Relaxed point defects in SnTaO3 (C2)

Each is one defect in a periodic cell, named by the atoms that it adds and removes. Nearby atoms may have rearranged, and its site needn't be the most stable one. Unless it was free, the lattice is the bulk crystal's, which may come from another functional.

One interstitial As atom (AsO36Sn12Ta12, charge -3), loosely relaxed in r2SCAN:
61
Lattice="6.9173 0 -6.8711 6.3394 -4.5923 6.8472 -5.3027 -9.1845 0.0096" pbc="T T T"
O 1.798 -8.897 -4.62
O 4.538 -8.224 -4.597
O 1.358 -6.128 -4.568
O 4.429 -4.388 -4.591
O 7.12 -3.598 -4.548
O 4.07 -1.613 -4.538
Ta 6.122 -7.871 -3.473
Ta -1.783 -9.22 -3.376
Ta 3.375 -9.22 -3.42
Ta 0.751 -7.664 -3.429
Ta 6.023 -4.701 -3.407
Ta 8.677 -3.179 -3.403
Ta 3.433 -3.117 -3.443
O 2.884 -10.797 -2.267
O -0.193 -8.969 -2.292
O 7.677 -8.12 -2.329
O 2.356 -7.988 -2.347
O 5.583 -6.304 -2.307
O 0.181 -6.138 -2.327
O 2.395 -4.402 -2.273
O 7.624 -4.418 -2.251
O 10.176 -3.582 -2.264
O 4.981 -3.499 -2.292
O 2.871 -1.621 -2.295
O 4.892 -8.863 -2.181
Sn 10.59 -6.076 -0.084
Sn 7.842 -13.617 -0.019
Sn 8.101 -10.598 -0.026
Sn 5.327 -9.104 0
Sn 5.211 -6.088 -0.008
Sn 2.441 -4.615 -0.009
Sn -2.541 -4.509 -0.016
Sn 2.379 -1.573 -0.033
Sn 2.803 -10.815 0.061
Sn -0.102 -6.454 0.073
Sn 7.928 -4.633 0.07
Sn -0.077 -9.881 0.477
O 0.569 -8.419 1.971
O 5.928 -3.927 2.036
O 4.894 -6.146 2.244
O 8.323 -4.373 2.223
O 2.901 -4.246 2.207
O 2.034 -1.633 2.232
O 5.541 -12.578 2.294
O 2.721 -10.798 2.322
O 5.536 -8.92 2.259
O 2.997 -8.1 2.303
O 8.173 -7.967 2.32
O -0.49 -6.22 2.265
As -0.377 -10.788 2.947
Ta 4.537 -4.468 3.34
Ta 1.891 -12.277 3.353
Ta 1.849 -9.268 3.398
Ta 7.114 -9.175 3.422
Ta 4.475 -7.647 3.439
O 6.092 -7.964 4.531
O 4.007 -6.065 4.537
O 3.425 -12.734 4.55
O 3.423 -8.798 4.637
O 6.059 -4.225 4.588
O 1.827 -10.778 4.763

One interstitial As atom (AsO36Sn12Ta12, charge -1), loosely relaxed in r2SCAN:
61
Lattice="6.9173 0 -6.8711 6.3394 -4.5923 6.8472 -5.3027 -9.1845 0.0096" pbc="T T T"
O 1.326 -6.202 -4.55
O 4.501 -4.408 -4.637
O 4.03 -1.629 -4.575
O 1.816 -9.012 -4.538
O 4.527 -8.015 -4.472
O 7.155 -3.399 -4.541
Ta 6.123 -4.622 -3.458
Ta 8.775 -3.114 -3.453
Ta 3.455 -9.192 -3.389
Ta 0.775 -7.731 -3.414
Ta 6.142 -7.723 -3.369
Ta 0.79 -4.62 -3.409
Ta 3.446 -3.158 -3.449
O 7.729 -8.069 -2.29
O 2.37 -8.03 -2.302
O 0.24 -6.175 -2.272
O 5.624 -6.185 -2.259
O 2.4 -4.402 -2.261
O 7.727 -4.367 -2.293
O 4.988 -3.554 -2.335
O 10.355 -3.471 -2.333
O 2.932 -1.632 -2.321
O 3.114 -10.786 -2.248
O 5.104 -8.966 -2.227
O -0.338 -8.854 -2.244
As 0.731 -11.1 -0.369
Sn 7.971 -10.795 0.007
Sn 10.575 -9.223 -0.017
Sn 5.506 -9.104 0.004
Sn -0.398 -8.925 0.047
Sn 10.548 -6.266 -0.015
Sn 5.337 -6.075 0.018
Sn -0.018 -6.035 0.013
Sn 8.065 -4.668 -0.009
Sn 13.125 -4.69 0.015
Sn 2.659 -4.504 0.004
Sn 2.492 -1.457 0.008
Sn 3.168 -10.958 0.111
O 5.553 -12.666 2.271
O -2.964 -10.753 2.273
O 0.231 -8.956 2.291
O 5.524 -8.989 2.261
O 8.197 -8.06 2.299
O 2.889 -8.031 2.311
O -0.251 -6.193 2.309
O 5.04 -6.199 2.286
O 2.887 -4.377 2.254
O 8.153 -4.427 2.275
O 2.532 -10.828 2.416
O 5.566 -3.444 2.383
Ta 1.846 -9.238 3.395
Ta 4.474 -7.731 3.422
Ta 4.501 -4.628 3.441
Ta 9.779 -4.641 3.385
Ta 1.841 -12.332 3.499
O 6.072 -8.027 4.531
O 3.407 -12.701 4.579
O 1.252 -10.797 4.589
O 3.46 -9 4.576
O 3.928 -6.219 4.56
O 6.091 -4.439 4.635

One interstitial As atom (AsO36Sn12Ta12, charge +1), loosely relaxed in r2SCAN:
61
Lattice="6.9173 0 -6.8711 6.3394 -4.5923 6.8472 -5.3027 -9.1845 0.0096" pbc="T T T"
Sn 1.619 -9.184 -6.813
O 1.853 -8.964 -4.615
O 1.344 -6.179 -4.573
O 4.526 -4.383 -4.573
O 4.037 -1.627 -4.566
O 4.539 -7.989 -4.546
O 7.176 -3.424 -4.541
Ta 3.475 -9.167 -3.465
Ta 8.763 -3.076 -3.463
Ta 0.814 -7.7 -3.419
Ta 6.119 -7.702 -3.41
Ta 6.144 -4.622 -3.417
Ta 3.467 -3.163 -3.411
Ta 3.511 -0.054 -3.448
O 10.353 -3.46 -2.369
O 2.94 -10.738 -2.306
O -0.205 -8.974 -2.257
O 5.078 -8.965 -2.276
O 7.705 -8.069 -2.331
O 2.414 -8.001 -2.346
O 0.24 -6.184 -2.294
O 5.556 -6.186 -2.261
O 7.745 -4.324 -2.255
O 5.058 -3.48 -2.275
O 2.963 -1.615 -2.287
O 2.403 -4.392 -2.247
Sn 4.701 -6.293 -0.079
Sn 7.96 -10.763 -0.006
Sn 2.814 -10.553 -0.003
Sn 0.032 -9.196 0.016
Sn 5.387 -9.151 -0.032
Sn 10.515 -9.183 -0.027
Sn -0.209 -6.2 -0.011
Sn 10.644 -6.175 0.028
Sn 2.297 -4.623 0.015
Sn 8.311 -4.256 -0.047
Sn 2.659 -1.596 -0.016
As 5.61 -3.749 0.242
O 5.532 -8.991 2.234
O 4.891 -6.255 2.22
O 2.872 -4.354 2.221
O 8.249 -4.387 2.231
O 5.611 -3.633 2.161
O 5.586 -12.651 2.299
O 2.312 -10.848 2.252
O -2.894 -10.749 2.278
O 0.199 -8.993 2.264
O 2.878 -8.137 2.283
O 8.225 -8.033 2.327
O -0.229 -6.179 2.329
Ta 1.9 -12.371 3.446
Ta 1.801 -9.265 3.418
Ta 7.137 -9.195 3.416
Ta 4.455 -7.79 3.392
Ta 4.426 -4.713 3.431
O 3.447 -12.649 4.529
O 6.053 -8.031 4.506
O 3.901 -6.231 4.54
O 6.069 -4.407 4.49
O 1.29 -10.846 4.554
O 3.433 -9.027 4.581

One interstitial As atom (AsO36Sn12Ta12, charge +3), loosely relaxed in r2SCAN:
61
Lattice="6.9173 0 -6.8711 6.3394 -4.5923 6.8472 -5.3027 -9.1845 0.0096" pbc="T T T"
O 1.853 -8.925 -4.617
O 1.331 -6.148 -4.567
O 7.195 -3.448 -4.568
O 3.993 -1.611 -4.585
O 4.546 -7.986 -4.517
O 4.542 -4.33 -4.511
Ta 6.176 -4.665 -3.472
Ta 3.458 -9.138 -3.424
Ta 0.806 -7.685 -3.432
Ta 6.134 -7.738 -3.399
Ta 3.414 -3.132 -3.436
Ta 8.76 -3.046 -3.443
Ta 3.481 -0.022 -3.447
O 2.929 -10.719 -2.275
O 7.71 -8.108 -2.307
O 2.381 -7.99 -2.322
O 0.237 -6.159 -2.27
O 10.314 -3.464 -2.348
O -0.228 -8.928 -2.244
O 5.073 -8.947 -2.23
O 5.672 -6.193 -2.242
O 2.382 -4.342 -2.22
O 7.703 -4.288 -2.25
O 5.031 -3.55 -2.151
O 3.036 -1.605 -2.247
As 5.106 -3.617 -0.247
Sn -0.162 -6.169 -0.053
Sn 7.876 -13.733 0.012
Sn 7.981 -10.772 -0.028
Sn 2.697 -10.581 0.014
Sn 5.392 -9.336 -0.008
Sn 0.044 -9.126 0.005
Sn 5.694 -6.307 0.038
Sn 10.653 -6.217 -0.011
Sn 8.233 -4.356 -0.05
Sn 2.669 -1.357 0.001
Sn 2.267 -4.332 0.065
O 2.316 -10.835 2.245
O 0.225 -8.97 2.25
O 5.552 -8.956 2.202
O 4.974 -6.208 2.206
O 8.205 -4.39 2.209
O 2.857 -4.315 2.209
O 5.545 -3.529 2.238
O 5.569 -12.634 2.298
O -2.926 -10.716 2.289
O 2.895 -8.128 2.281
O 8.198 -7.979 2.341
O -0.22 -6.186 2.307
Ta 1.827 -12.373 3.405
Ta 1.828 -9.265 3.421
Ta 7.119 -9.187 3.44
Ta 4.457 -7.736 3.362
Ta 4.44 -4.646 3.4
O 3.396 -12.691 4.524
O 6.022 -8.04 4.515
O 3.901 -6.216 4.517
O 1.321 -10.837 4.569
O 3.455 -9.011 4.582
O 6.044 -4.394 4.556
Sn 3.632 -9.196 6.756

One interstitial As atom (AsO36Sn12Ta12, atomic moments summing to 0.5 μB), loosely relaxed in r2SCAN:
61
Lattice="6.9173 0 -6.8711 6.3394 -4.5923 6.8472 -5.3027 -9.1845 0.0096" pbc="T T T"
O 1.844 -9.001 -4.633
O 4.539 -8.05 -4.562
O 1.336 -6.223 -4.604
O 4.49 -4.431 -4.641
O 7.171 -3.466 -4.555
O 4.005 -1.627 -4.567
Ta 3.473 -9.22 -3.463
Ta 0.791 -7.754 -3.484
Ta 6.135 -7.741 -3.469
Ta 6.105 -4.639 -3.464
Ta 3.437 -3.171 -3.478
Ta 0.806 -4.652 -3.439
Ta 8.751 -3.145 -3.428
Ta 3.467 -0.071 -3.359
O 2.395 -8.053 -2.37
O 5.023 -3.475 -2.381
O 2.974 -10.783 -2.263
O -0.2 -9.002 -2.26
O 5.106 -9.008 -2.309
O 7.705 -8.067 -2.32
O 0.241 -6.229 -2.325
O 5.59 -6.217 -2.317
O 2.425 -4.457 -2.299
O 7.699 -4.378 -2.264
O 10.345 -3.461 -2.324
O 2.822 -1.669 -2.335
Sn 2.184 -1.838 -0.058
Sn 8.008 -10.763 -0.019
Sn 2.948 -10.666 0.024
Sn 10.549 -9.171 -0.022
Sn 5.491 -9.109 -0.041
Sn 0.575 -8.942 -0.036
Sn 10.543 -6.152 -0.002
Sn -0.083 -6.117 -0.038
Sn 5.277 -6.102 -0.024
Sn 2.494 -4.729 -0.002
Sn 13.117 -4.597 -0.023
Sn 7.94 -4.507 0.016
As 4.761 -2.05 0.132
O 5.543 -8.98 2.233
O 0.314 -8.93 2.233
O 5.533 -12.686 2.31
O 2.427 -10.803 2.317
O 8.203 -8.094 2.262
O 2.928 -8.038 2.324
O -0.256 -6.202 2.263
O 5.048 -6.188 2.274
O 2.884 -4.396 2.266
O 8.2 -4.399 2.282
O 2.287 -1.63 2.257
O 5.575 -3.448 2.378
Ta 1.875 -9.217 3.446
Ta 4.519 -7.722 3.409
Ta 4.494 -4.627 3.444
Ta 1.874 -12.332 3.455
O 6.108 -8.056 4.517
O 3.448 -12.66 4.581
O 1.326 -10.794 4.585
O 3.494 -8.987 4.589
O 3.968 -6.209 4.568
O 6.121 -4.417 4.611

One interstitial As atom (AsO36Sn12Ta12, charge +2, atomic moments summing to 0.6 μB), loosely relaxed in r2SCAN:
61
Lattice="6.9173 0 -6.8711 6.3394 -4.5923 6.8472 -5.3027 -9.1845 0.0096" pbc="T T T"
Sn 1.626 -9.166 -6.802
O 1.852 -8.958 -4.613
O 1.345 -6.18 -4.574
O 4.529 -4.377 -4.572
O 4.035 -1.626 -4.575
O 4.536 -8.003 -4.535
O 7.184 -3.45 -4.546
Ta 3.469 -9.175 -3.451
Ta 8.756 -3.084 -3.456
Ta 3.507 -0.05 -3.459
Ta 0.813 -7.696 -3.411
Ta 6.119 -7.715 -3.408
Ta 0.806 -4.601 -3.434
Ta 6.139 -4.63 -3.42
Ta 3.469 -3.157 -3.408
O 2.925 -10.753 -2.296
O 5.072 -8.973 -2.259
O 7.703 -8.078 -2.328
O 2.405 -8.014 -2.332
O 0.25 -6.175 -2.284
O 5.059 -3.486 -2.261
O 10.332 -3.482 -2.347
O 2.972 -1.607 -2.282
O -0.22 -8.962 -2.248
O 5.572 -6.194 -2.25
O 2.41 -4.387 -2.24
O 7.733 -4.338 -2.248
Sn 4.808 -6.31 -0.083
Sn 8.29 -4.345 -0.063
Sn 7.985 -10.763 -0.003
Sn 2.667 -10.553 -0.012
Sn 5.378 -9.26 -0.031
Sn -0.031 -9.157 0.02
Sn 10.567 -9.211 -0.034
Sn -0.181 -6.17 -0.007
Sn 10.703 -6.209 0.029
Sn 2.374 -4.585 0.018
Sn 2.633 -1.576 -0.015
As 5.535 -3.612 0.238
O 2.287 -10.846 2.237
O 5.543 -8.991 2.216
O 4.908 -6.24 2.213
O 8.236 -4.388 2.217
O 2.884 -4.341 2.221
O 5.583 -3.587 2.15
O 5.591 -12.653 2.296
O -2.909 -10.754 2.283
O 0.202 -8.988 2.26
O 2.892 -8.149 2.27
O 8.235 -8.032 2.327
O -0.242 -6.187 2.324
Ta 1.897 -12.365 3.436
Ta 1.81 -9.259 3.42
Ta 4.465 -7.788 3.378
Ta 4.423 -4.709 3.436
O 3.445 -12.645 4.515
O 6.056 -8.03 4.495
O 3.907 -6.234 4.536
O 6.064 -4.391 4.48
O 1.317 -10.84 4.562
O 3.441 -9.015 4.58
